Relaxed structures: Fd-3m ScNi2(110) on P4/mbm Hf3Si2(100)

3 cells of ScNi2(110) on 4 of Hf3Si2(100), with [001] along [010]; the film is strained by +2.2% and +0.5% in the plane and −1.0% along its normal. The learned potential PET-MAD placed the film on the substrate, for up to three pairs of terminations. DFT then relaxed up to 6 Å on each side of the interface, with the rest of the substrate held and the rest of the film rigid, and the same atoms of each slab alone.

The interface (48 Hf, 60 Ni, 30 Sc and 32 Si atoms), relaxed in r2SCAN+rVV10:
170
Lattice="0 6.9865 0 -14.5775 0 0 0 0 38.4" pbc="T T F"
Si -10.932 2.727 6.979
Si -7.288 2.727 6.979
Si -3.643 2.727 6.979
Si 0.001 2.727 6.979
Hf -12.756 4.595 7.384
Hf -9.112 4.595 7.384
Hf -5.468 4.595 7.384
Hf -1.823 4.595 7.384
Hf -12.756 1.242 8.297
Hf -9.112 1.242 8.297
Hf -5.468 1.242 8.297
Hf -1.823 1.242 8.297
Si -10.933 6.122 8.63
Si -7.289 6.122 8.63
Si -3.645 6.122 8.63
Si 0 6.122 8.63
Hf -10.935 3.494 9.581
Hf -7.291 3.494 9.581
Hf -3.646 3.494 9.581
Hf -0.002 3.494 9.581
Si -10.933 0.864 10.373
Si -7.289 0.864 10.373
Si -3.644 0.864 10.373
Si 0 0.864 10.373
Hf -12.756 5.783 10.739
Hf -9.111 5.783 10.739
Hf -5.467 5.783 10.739
Hf -1.823 5.783 10.739
Hf -12.755 2.263 11.819
Hf -9.111 2.263 11.819
Hf -5.467 2.263 11.819
Hf -1.822 2.263 11.819
Si -10.933 4.357 12.154
Si -7.289 4.357 12.154
Si -3.644 4.357 12.154
Si 0 4.357 12.154
Hf -10.933 0 13.019
Hf -7.289 0 13.019
Hf -3.644 0 13.019
Hf 0 0 13.019
Si -10.933 2.629 13.883
Si -7.289 2.629 13.883
Si -3.644 2.629 13.883
Si 0 2.629 13.883
Hf -12.755 4.703 14.229
Hf -9.111 4.703 14.229
Hf -5.467 4.703 14.229
Hf -1.822 4.703 14.229
Hf -12.765 1.21 15.297
Hf -9.111 1.212 15.301
Hf -5.458 1.209 15.297
Hf -1.822 1.211 15.324
Si -10.936 6.112 15.643
Si -7.287 6.112 15.643
Si -3.635 6.105 15.67
Si -0.009 6.105 15.67
Hf -10.945 3.491 16.5
Hf -7.278 3.491 16.499
Hf -3.62 3.491 16.55
Hf -0.026 3.491 16.55
Si -10.96 0.85 17.37
Si -7.264 0.849 17.37
Si -3.646 0.858 17.392
Si 0.001 0.858 17.391
Hf -12.752 5.759 17.693
Hf -9.112 5.807 17.709
Hf -5.471 5.759 17.693
Hf -1.823 5.757 17.795
Hf -9.111 2.298 18.647
Hf -12.739 2.371 18.724
Hf -5.485 2.371 18.724
Hf -1.823 2.307 18.812
Si -10.831 4.338 19.163
Si -7.393 4.338 19.163
Si -3.638 4.336 19.403
Si -0.008 4.336 19.403
Hf -14.441 0.021 20.014
Hf -10.99 0.018 20.043
Hf -7.235 0.017 20.043
Hf -3.783 0.02 20.014
Ni -12.554 4.984 20.44
Ni -5.671 4.984 20.439
Ni -1.824 5.319 20.678
Ni -14.13 2.452 20.863
Ni -4.098 2.452 20.864
Ni -9.118 1.929 20.996
Sc -9.114 4.825 21.608
Sc -11.564 2.881 21.867
Sc -6.665 2.881 21.864
Ni -12.777 0.388 22.013
Ni -5.452 0.388 22.013
Sc -1.825 2.815 21.972
Ni -2.992 0.386 22.296
Ni -0.661 0.386 22.293
Sc -14.118 4.749 22.286
Sc -4.111 4.748 22.287
Ni -10.292 0.401 22.372
Ni -7.94 0.403 22.37
Ni -11.597 5.525 23.065
Ni -6.634 5.526 23.064
Ni -13.942 2.138 23.283
Ni -4.289 2.139 23.284
Ni -9.115 2.269 23.27
Ni -1.826 5.551 23.274
Ni -10.342 3.907 24.413
Ni -7.888 3.907 24.413
Sc -9.114 6.339 24.423
Sc -11.506 1.302 24.475
Sc -6.724 1.302 24.473
Sc -1.826 1.285 24.547
Ni -3.034 3.847 24.522
Ni -0.619 3.848 24.522
Ni -12.747 3.867 24.47
Ni -5.483 3.868 24.469
Sc -13.928 6.566 24.517
Sc -4.302 6.566 24.517
Ni -11.549 5.656 25.587
Ni -6.683 5.656 25.586
Ni -13.955 2.135 25.672
Ni -4.276 2.135 25.673
Ni -9.115 2.163 25.654
Ni -1.827 5.633 25.651
Ni -12.756 0.398 26.837
Ni -10.329 0.391 26.835
Ni -7.897 0.398 26.837
Ni -5.47 0.391 26.835
Ni -3.037 0.398 26.837
Ni -0.611 0.391 26.835
Sc -11.543 3.023 26.835
Sc -6.684 3.023 26.835
Sc -1.825 3.023 26.835
Sc -13.973 4.754 26.835
Sc -9.113 4.754 26.835
Sc -4.254 4.754 26.835
Ni -13.974 2.155 28.037
Ni -9.115 2.155 28.037
Ni -4.256 2.155 28.037
Ni -11.544 5.62 28.039
Ni -6.685 5.62 28.039
Ni -1.825 5.62 28.039
Sc -11.538 1.244 29.12
Sc -6.679 1.244 29.12
Sc -1.82 1.244 29.12
Sc -13.968 6.534 29.119
Sc -9.109 6.534 29.119
Sc -4.25 6.534 29.119
Ni -12.761 3.885 29.22
Ni -10.33 3.89 29.221
Ni -7.902 3.885 29.22
Ni -5.471 3.89 29.221
Ni -3.043 3.885 29.22
Ni -0.612 3.89 29.221
Ni -13.976 2.276 30.529
Ni -9.117 2.276 30.529
Ni -4.258 2.276 30.529
Ni -11.546 5.498 30.529
Ni -6.687 5.498 30.529
Ni -1.828 5.498 30.529
Ni -12.76 0.397 31.271
Ni -10.33 0.39 31.268
Ni -7.901 0.397 31.271
Ni -5.471 0.39 31.268
Ni -3.042 0.397 31.271
Ni -0.612 0.39 31.268
Sc -11.542 2.891 31.49
Sc -6.683 2.891 31.49
Sc -1.824 2.891 31.49
Sc -13.97 4.885 31.488
Sc -9.111 4.885 31.488
Sc -4.252 4.885 31.488

The strained slab of Fd-3m ScNi2(110) alone (60 Ni and 30 Sc atoms), relaxed in r2SCAN+rVV10:
90
Lattice="0 6.9865 0 -14.5775 0 0 0 0 24" pbc="T T F"
Ni -13.976 2.304 6.762
Ni -9.117 2.304 6.762
Ni -4.258 2.304 6.762
Ni -11.547 5.478 6.763
Ni -6.688 5.478 6.763
Ni -1.829 5.478 6.763
Sc -11.546 2.944 7.692
Sc -6.688 2.944 7.692
Sc -1.828 2.943 7.69
Sc -13.977 4.836 7.696
Sc -9.117 4.839 7.693
Sc -4.258 4.836 7.696
Ni -12.762 0.399 7.896
Ni -10.332 0.398 7.895
Ni -7.902 0.399 7.896
Ni -5.473 0.398 7.895
Ni -3.043 0.398 7.896
Ni -0.614 0.397 7.895
Ni -13.977 2.156 9.006
Ni -9.118 2.156 9.006
Ni -4.259 2.156 9.006
Ni -11.548 5.627 9.007
Ni -6.688 5.627 9.007
Ni -1.829 5.626 9.007
Sc -11.548 1.269 10.194
Sc -6.688 1.269 10.194
Sc -1.829 1.27 10.194
Ni -12.762 3.891 10.187
Ni -10.333 3.892 10.187
Ni -7.903 3.891 10.187
Ni -5.474 3.892 10.187
Ni -3.044 3.891 10.187
Ni -0.615 3.892 10.187
Sc -13.977 6.516 10.196
Sc -9.118 6.516 10.195
Sc -4.258 6.515 10.196
Ni -13.978 2.151 11.384
Ni -9.119 2.151 11.384
Ni -4.26 2.151 11.384
Ni -11.549 5.631 11.385
Ni -6.69 5.631 11.385
Ni -1.831 5.631 11.385
Ni -12.76 0.402 12.564
Ni -10.333 0.395 12.562
Ni -7.9 0.402 12.564
Ni -5.474 0.395 12.562
Ni -3.041 0.402 12.564
Ni -0.615 0.395 12.562
Sc -11.547 3.026 12.563
Sc -6.688 3.026 12.563
Sc -1.829 3.026 12.563
Sc -13.976 4.758 12.563
Sc -9.117 4.758 12.563
Sc -4.258 4.758 12.563
Ni -13.978 2.158 13.765
Ni -9.119 2.158 13.765
Ni -4.26 2.158 13.765
Ni -11.548 5.624 13.767
Ni -6.689 5.624 13.767
Ni -1.829 5.624 13.767
Sc -11.542 1.247 14.848
Sc -6.683 1.247 14.848
Sc -1.823 1.247 14.848
Sc -13.972 6.537 14.847
Sc -9.113 6.537 14.847
Sc -4.253 6.537 14.847
Ni -12.765 3.889 14.948
Ni -10.334 3.893 14.949
Ni -7.906 3.889 14.948
Ni -5.474 3.893 14.949
Ni -3.046 3.889 14.948
Ni -0.615 3.893 14.949
Ni -13.98 2.279 16.258
Ni -9.121 2.279 16.258
Ni -4.261 2.279 16.258
Ni -11.55 5.501 16.256
Ni -6.691 5.501 16.256
Ni -1.832 5.501 16.256
Ni -12.764 0.4 17
Ni -10.334 0.394 16.996
Ni -7.905 0.4 17
Ni -5.475 0.394 16.996
Ni -3.045 0.4 17
Ni -0.616 0.394 16.996
Sc -11.546 2.894 17.218
Sc -6.687 2.894 17.218
Sc -1.828 2.894 17.218
Sc -13.974 4.888 17.216
Sc -9.115 4.888 17.216
Sc -4.255 4.888 17.216

The interface (48 Hf, 60 Ni, 30 Sc and 32 Si atoms), relaxed in r2SCAN+rVV10:
170
Lattice="0 6.9865 0 -14.5775 0 0 0 0 38.4" pbc="T T F"
Si -10.932 2.727 6.534
Si -7.288 2.727 6.534
Si -3.643 2.727 6.534
Si 0.001 2.727 6.534
Hf -12.756 4.595 6.939
Hf -9.112 4.595 6.939
Hf -5.468 4.595 6.939
Hf -1.823 4.595 6.939
Hf -12.756 1.242 7.852
Hf -9.112 1.242 7.852
Hf -5.468 1.242 7.852
Hf -1.823 1.242 7.852
Si -10.933 6.122 8.185
Si -7.289 6.122 8.185
Si -3.645 6.122 8.185
Si 0 6.122 8.185
Hf -10.935 3.494 9.136
Hf -7.291 3.494 9.136
Hf -3.646 3.494 9.136
Hf -0.002 3.494 9.136
Si -10.933 0.864 9.928
Si -7.289 0.864 9.928
Si -3.644 0.864 9.928
Si 0 0.864 9.928
Hf -12.756 5.783 10.294
Hf -9.111 5.783 10.294
Hf -5.467 5.783 10.294
Hf -1.823 5.783 10.294
Hf -12.755 2.263 11.373
Hf -9.111 2.263 11.373
Hf -5.467 2.263 11.373
Hf -1.822 2.263 11.373
Si -10.933 4.357 11.709
Si -7.289 4.357 11.709
Si -3.644 4.357 11.709
Si 0 4.357 11.709
Hf -10.933 0 12.573
Hf -7.289 0 12.573
Hf -3.644 0 12.573
Hf 0 0 12.573
Si -10.933 2.629 13.438
Si -7.289 2.629 13.438
Si -3.644 2.629 13.438
Si 0 2.629 13.438
Hf -12.755 4.703 13.784
Hf -9.111 4.703 13.784
Hf -5.467 4.703 13.784
Hf -1.822 4.703 13.784
Hf -12.751 1.206 14.868
Hf -9.111 1.201 14.874
Hf -5.471 1.206 14.868
Hf -1.822 1.215 14.879
Si -10.926 6.107 15.209
Si -7.296 6.107 15.21
Si -3.641 6.113 15.209
Si -0.004 6.113 15.209
Hf -14.576 3.485 16.088
Hf -10.915 3.467 16.069
Hf -7.308 3.467 16.069
Hf -3.647 3.485 16.088
Si -14.56 0.862 16.956
Si -10.938 0.857 16.964
Si -7.285 0.857 16.964
Si -3.663 0.862 16.956
Hf -12.743 5.751 17.243
Hf -5.48 5.751 17.243
Hf -9.111 5.78 17.283
Hf -1.823 5.803 17.28
Hf -1.823 2.337 18.274
Hf -12.775 2.346 18.355
Hf -5.449 2.346 18.355
Hf -9.112 2.196 18.492
Si -10.829 4.241 18.712
Si -7.394 4.241 18.712
Si -3.632 4.37 18.767
Si -0.014 4.37 18.767
Hf -14.508 0.026 19.587
Hf -3.716 0.025 19.587
Hf -11.031 6.897 19.557
Hf -7.194 6.897 19.557
Ni -12.587 4.928 19.921
Ni -5.636 4.929 19.92
Ni -1.823 4.994 20.117
Sc -9.114 4.663 20.996
Sc -11.498 2.616 21.304
Sc -6.729 2.617 21.304
Sc -1.823 2.179 21.411
Sc -14.157 4.171 21.544
Sc -4.069 4.169 21.543
Ni -12.765 6.947 21.525
Ni -5.461 6.947 21.524
Ni -10.254 0.113 21.805
Ni -7.974 0.113 21.804
Ni -2.977 6.723 21.84
Ni -0.672 6.722 21.839
Ni -9.114 2.071 22.293
Ni -11.573 5.124 22.446
Ni -6.654 5.125 22.446
Ni -13.986 1.631 22.592
Ni -4.24 1.631 22.592
Ni -1.825 4.869 22.612
Sc -11.532 0.847 23.849
Sc -6.694 0.847 23.848
Ni -12.749 3.385 23.774
Ni -7.891 3.45 23.76
Ni -5.478 3.386 23.773
Ni -10.336 3.45 23.76
Sc -9.113 5.897 23.843
Ni -3.034 3.315 23.893
Ni -0.615 3.316 23.892
Sc -13.892 5.99 23.898
Sc -4.334 5.989 23.898
Sc -1.825 0.747 23.967
Ni -9.114 1.65 24.918
Ni -11.55 5.152 24.95
Ni -6.678 5.152 24.95
Ni -13.932 1.644 25.019
Ni -4.296 1.644 25.019
Ni -1.825 5.124 24.981
Sc -11.541 2.519 26.196
Sc -6.682 2.519 26.196
Sc -1.823 2.519 26.196
Sc -13.971 4.251 26.196
Sc -9.112 4.251 26.196
Sc -4.253 4.251 26.196
Ni -12.757 6.883 26.195
Ni -10.325 6.875 26.197
Ni -7.898 6.883 26.195
Ni -5.465 6.875 26.197
Ni -3.039 6.883 26.195
Ni -0.606 6.875 26.197
Ni -11.543 5.107 27.343
Ni -6.684 5.107 27.343
Ni -1.825 5.107 27.343
Ni -13.972 1.635 27.416
Ni -9.113 1.635 27.416
Ni -4.254 1.635 27.416
Sc -13.968 6.023 28.52
Sc -9.109 6.023 28.52
Sc -4.25 6.023 28.52
Sc -11.539 0.769 28.551
Sc -6.68 0.769 28.551
Sc -1.821 0.769 28.551
Ni -12.761 3.38 28.579
Ni -10.326 3.382 28.578
Ni -7.902 3.38 28.579
Ni -5.467 3.382 28.578
Ni -3.043 3.38 28.579
Ni -0.608 3.382 28.578
Ni -11.544 5.116 29.685
Ni -6.684 5.116 29.685
Ni -1.825 5.116 29.685
Ni -13.972 1.756 29.905
Ni -9.113 1.756 29.905
Ni -4.254 1.756 29.905
Ni -12.759 6.878 30.746
Ni -10.323 6.873 30.747
Ni -7.9 6.878 30.746
Ni -5.464 6.873 30.747
Ni -3.041 6.878 30.746
Ni -0.605 6.873 30.747
Sc -11.538 2.472 30.957
Sc -6.678 2.472 30.957
Sc -1.819 2.472 30.957
Sc -13.968 4.414 31.003
Sc -9.109 4.414 31.003
Sc -4.25 4.414 31.003
Ni -11.536 4.977 31.919
Ni -6.677 4.977 31.919
Ni -1.818 4.977 31.919

The strained slab of Fd-3m ScNi2(110) alone (60 Ni and 30 Sc atoms), relaxed in r2SCAN+rVV10:
90
Lattice="0 6.9865 0 -14.5775 0 0 0 0 25.6" pbc="T T F"
Ni -11.544 4.957 7.049
Ni -6.685 4.957 7.049
Ni -1.826 4.956 7.049
Sc -11.544 2.436 8.041
Sc -6.686 2.436 8.041
Sc -1.826 2.435 8.04
Sc -13.974 4.37 8.019
Sc -9.115 4.372 8.016
Sc -4.255 4.37 8.019
Ni -12.763 6.833 8.242
Ni -10.327 6.832 8.242
Ni -7.904 6.833 8.242
Ni -5.468 6.832 8.242
Ni -3.045 6.833 8.242
Ni -0.608 6.832 8.242
Ni -13.975 1.696 9.11
Ni -9.116 1.696 9.11
Ni -4.257 1.696 9.11
Ni -11.546 5.077 9.285
Ni -6.686 5.077 9.285
Ni -1.827 5.077 9.286
Ni -12.765 3.341 10.416
Ni -10.326 3.342 10.415
Ni -7.905 3.341 10.415
Ni -5.467 3.342 10.415
Ni -3.046 3.341 10.416
Ni -0.608 3.342 10.415
Sc -11.545 0.723 10.452
Sc -6.686 0.723 10.452
Sc -1.827 0.723 10.452
Sc -13.974 5.989 10.495
Sc -9.116 5.988 10.495
Sc -4.257 5.989 10.495
Ni -13.976 1.602 11.604
Ni -9.117 1.601 11.604
Ni -4.258 1.602 11.604
Ni -11.546 5.071 11.627
Ni -6.687 5.071 11.627
Ni -1.827 5.071 11.627
Sc -11.544 2.474 12.812
Sc -6.685 2.474 12.812
Sc -1.826 2.474 12.812
Sc -13.974 4.206 12.813
Sc -9.115 4.206 12.813
Sc -4.256 4.206 12.813
Ni -12.76 6.837 12.812
Ni -10.328 6.83 12.814
Ni -7.901 6.837 12.812
Ni -5.468 6.83 12.814
Ni -3.042 6.837 12.812
Ni -0.609 6.83 12.814
Ni -13.975 1.59 14.033
Ni -9.116 1.59 14.033
Ni -4.257 1.59 14.033
Ni -11.547 5.062 13.96
Ni -6.688 5.062 13.96
Ni -1.828 5.062 13.96
Sc -13.972 5.978 15.137
Sc -9.112 5.978 15.137
Sc -4.253 5.978 15.137
Sc -11.543 0.724 15.168
Sc -6.683 0.724 15.168
Sc -1.824 0.724 15.168
Ni -12.764 3.334 15.196
Ni -10.329 3.337 15.195
Ni -7.905 3.334 15.196
Ni -5.47 3.337 15.195
Ni -3.046 3.334 15.196
Ni -0.611 3.337 15.195
Ni -11.547 5.07 16.301
Ni -6.688 5.07 16.301
Ni -1.828 5.07 16.301
Ni -13.975 1.711 16.521
Ni -9.116 1.711 16.521
Ni -4.257 1.711 16.521
Ni -12.762 6.833 17.363
Ni -10.327 6.827 17.364
Ni -7.903 6.833 17.363
Ni -5.467 6.827 17.364
Ni -3.044 6.833 17.363
Ni -0.608 6.827 17.364
Sc -11.541 2.427 17.574
Sc -6.682 2.427 17.574
Sc -1.823 2.427 17.574
Sc -13.972 4.369 17.62
Sc -9.112 4.369 17.62
Sc -4.253 4.369 17.62
Ni -11.54 4.931 18.536
Ni -6.68 4.931 18.536
Ni -1.821 4.931 18.536

The interface (48 Hf, 60 Ni, 30 Sc and 32 Si atoms), relaxed in r2SCAN+rVV10:
170
Lattice="0 6.9865 0 -14.5775 0 0 0 0 38.4" pbc="T T F"
Hf -12.758 1.184 7.024
Hf -9.114 1.184 7.024
Hf -5.47 1.184 7.024
Hf -1.825 1.184 7.024
Si -10.935 6.174 7.263
Si -7.291 6.174 7.263
Si -3.647 6.174 7.263
Si -0.002 6.174 7.263
Hf -10.936 3.489 8.03
Hf -7.292 3.489 8.03
Hf -3.647 3.489 8.03
Hf -0.003 3.489 8.03
Si -10.935 0.877 8.98
Si -7.291 0.877 8.98
Si -3.646 0.877 8.98
Si -0.002 0.877 8.98
Hf -12.757 5.804 9.333
Hf -9.112 5.804 9.333
Hf -5.468 5.804 9.333
Hf -1.823 5.804 9.333
Hf -12.756 2.3 10.347
Hf -9.112 2.3 10.347
Hf -5.468 2.3 10.347
Hf -1.823 2.3 10.347
Si -10.934 4.351 10.706
Si -7.29 4.351 10.706
Si -3.645 4.351 10.706
Si -0.001 4.351 10.706
Hf -10.937 6.985 11.588
Hf -7.293 6.985 11.588
Hf -3.648 6.985 11.588
Hf -0.004 6.985 11.588
Si -10.933 2.629 12.429
Si -7.289 2.629 12.429
Si -3.644 2.629 12.429
Si 0 2.629 12.429
Hf -12.755 4.703 12.775
Hf -9.111 4.703 12.775
Hf -5.467 4.703 12.775
Hf -1.822 4.703 12.775
Hf -12.755 1.21 13.848
Hf -9.111 1.21 13.848
Hf -5.467 1.21 13.848
Hf -1.822 1.21 13.848
Si -10.933 6.122 14.194
Si -7.289 6.122 14.194
Si -3.644 6.122 14.194
Si 0 6.122 14.194
Hf -10.887 3.499 15.042
Hf -3.691 3.5 15.043
Hf 0 3.489 15.011
Hf -7.289 3.51 15.084
Si -0.001 0.844 15.909
Si -10.877 0.855 15.929
Si -3.701 0.855 15.929
Si -7.289 0.879 15.967
Hf -12.746 5.809 16.239
Hf -1.833 5.809 16.239
Hf -9.094 5.805 16.323
Hf -5.484 5.805 16.323
Hf -12.702 2.286 17.177
Hf -1.877 2.286 17.178
Hf -9.086 2.336 17.378
Hf -5.493 2.337 17.378
Si -0.001 4.353 17.533
Si -10.964 4.407 17.632
Si -3.615 4.407 17.633
Si -7.29 4.43 17.756
Hf -11.04 0.04 18.697
Hf -3.542 0.041 18.697
Hf 0 6.896 18.677
Hf -7.288 0.134 18.795
Si 0 2.474 18.989
Si -11.002 2.691 19.277
Si -3.578 2.691 19.279
Si -7.291 2.747 19.577
Hf -12.909 4.482 19.644
Hf -1.67 4.481 19.647
Hf -9.224 4.747 19.706
Hf -5.357 4.747 19.706
Ni -9.29 2.078 20.51
Ni -5.293 2.08 20.512
Ni -7.293 5.864 20.984
Ni -12.055 6.237 20.98
Ni -2.539 6.232 20.979
Ni -0.007 2.48 21.075
Sc -12.185 1.726 21.546
Sc -2.406 1.722 21.553
Ni -10.922 4.077 21.745
Ni -3.668 4.075 21.747
Sc -0.006 6.682 21.937
Sc -9.767 6.771 22.01
Sc -4.825 6.771 22.01
Sc -7.294 1.46 22.064
Ni -8.484 4.044 22.092
Ni -6.106 4.043 22.091
Ni -13.391 4.205 22.199
Ni -1.201 4.203 22.202
Ni -9.756 2.285 23.077
Ni -4.834 2.284 23.078
Ni -0.007 2.321 23.308
Ni -12.049 5.812 23.273
Ni -7.296 5.801 23.278
Ni -2.542 5.813 23.274
Sc -12.144 3.136 24.301
Sc -2.447 3.137 24.304
Sc -9.734 4.905 24.329
Sc -4.857 4.905 24.329
Ni -13.352 0.548 24.368
Ni -1.239 0.548 24.368
Ni -10.946 0.595 24.4
Ni -8.517 0.586 24.397
Ni -6.074 0.585 24.398
Ni -3.646 0.596 24.401
Sc -7.295 3.201 24.452
Sc -0.006 4.953 24.456
Ni -9.73 2.351 25.541
Ni -4.863 2.351 25.541
Ni -0.007 2.274 25.631
Ni -12.144 5.818 25.613
Ni -7.296 5.838 25.618
Ni -2.448 5.819 25.613
Sc -12.153 1.44 26.761
Sc -7.294 1.44 26.761
Sc -2.435 1.44 26.761
Ni -13.369 4.064 26.76
Ni -10.936 4.071 26.762
Ni -8.51 4.064 26.76
Ni -6.077 4.071 26.762
Ni -3.651 4.064 26.76
Ni -1.218 4.071 26.762
Sc -9.723 6.695 26.761
Sc -4.864 6.695 26.761
Sc -0.005 6.695 26.761
Ni -9.724 2.306 27.965
Ni -4.865 2.306 27.965
Ni -0.006 2.306 27.965
Ni -12.155 5.827 27.962
Ni -7.295 5.827 27.962
Ni -2.436 5.827 27.962
Sc -12.148 3.22 29.045
Sc -7.289 3.22 29.045
Sc -2.43 3.22 29.045
Sc -9.719 4.916 29.046
Sc -4.859 4.916 29.046
Sc 0 4.916 29.046
Ni -13.369 0.576 29.147
Ni -10.941 0.572 29.145
Ni -8.51 0.576 29.147
Ni -6.082 0.572 29.145
Ni -3.651 0.576 29.147
Ni -1.223 0.572 29.145
Ni -9.727 2.184 30.454
Ni -4.868 2.184 30.454
Ni -0.009 2.184 30.454
Ni -12.156 5.948 30.455
Ni -7.297 5.948 30.455
Ni -2.438 5.948 30.455
Ni -13.37 4.063 31.194
Ni -10.94 4.069 31.197
Ni -8.511 4.063 31.194
Ni -6.081 4.069 31.197
Ni -3.652 4.063 31.194
Ni -1.222 4.069 31.197
Sc -12.15 1.571 31.414
Sc -7.291 1.571 31.414
Sc -2.432 1.571 31.414
Sc -9.723 6.563 31.416
Sc -4.864 6.563 31.416
Sc -0.004 6.563 31.416
